Relaxed structures from a DFT study of the gas-phase silylation Ir(CH2CHCH2)(CO)3 + Si2H6 → Ir(SiH3)(CO)3 + SiH3CH2CHCH2

They can include metastable forms and fragments. Learned potentials proposed many of the starting structures.

The products' complex (6 C, 11 H, 1 Ir, 3 O and 2 Si atoms, singlet), relaxed in ωB97X-D3(BJ):
23
pbc="F F F"
Ir 0 0.919 0.747
C -1.816 -0.216 0.405
H -2.611 0.396 -0.028
H -2.138 -0.825 1.257
C -0.782 -0.732 -0.448
H -0.831 -0.437 -1.503
C -0.187 -2.118 -0.266
H -0.308 -2.465 0.774
H -0.742 -2.837 -0.896
C 0.464 -0.28 2.251
O 0.732 -0.965 3.117
C -0.612 2.444 1.785
O -1.002 3.351 2.354
C 1.803 1.278 0.15
O 2.853 1.506 -0.231
Si 1.631 -2.182 -0.728
H 2.468 -1.652 0.38
H 1.871 -1.357 -1.941
H 2.057 -3.582 -1.001
Si -0.602 2.223 -1.198
H 0.294 1.944 -2.357
H -0.559 3.697 -0.98
H -1.985 1.887 -1.643

An intermediate (6 C, 11 H, 1 Ir, 3 O and 2 Si atoms, singlet), relaxed in ωB97X-D3(BJ):
23
pbc="F F F"
Ir -0.98 -0.195 -0.012
C 2.013 1.908 -1.761
H 2.717 1.071 -1.824
H 2.102 2.696 -2.516
C 1.085 1.962 -0.8
H 0.401 2.824 -0.782
C 0.871 0.927 0.259
H 0.831 1.413 1.245
H 1.734 0.245 0.292
C -1.911 1.425 0.626
O -2.394 2.36 1.053
C -0.842 0.088 -1.971
O -0.742 0.182 -3.096
C -2.459 -1.45 -0.041
O -3.287 -2.228 -0.02
Si -0.656 -0.849 2.296
H -0.892 -2.305 2.509
H 0.715 -0.535 2.771
H -1.605 -0.143 3.209
Si 0.552 -2.037 -0.302
H 1.429 -2.227 0.883
H 1.449 -1.793 -1.467
H -0.132 -3.339 -0.55
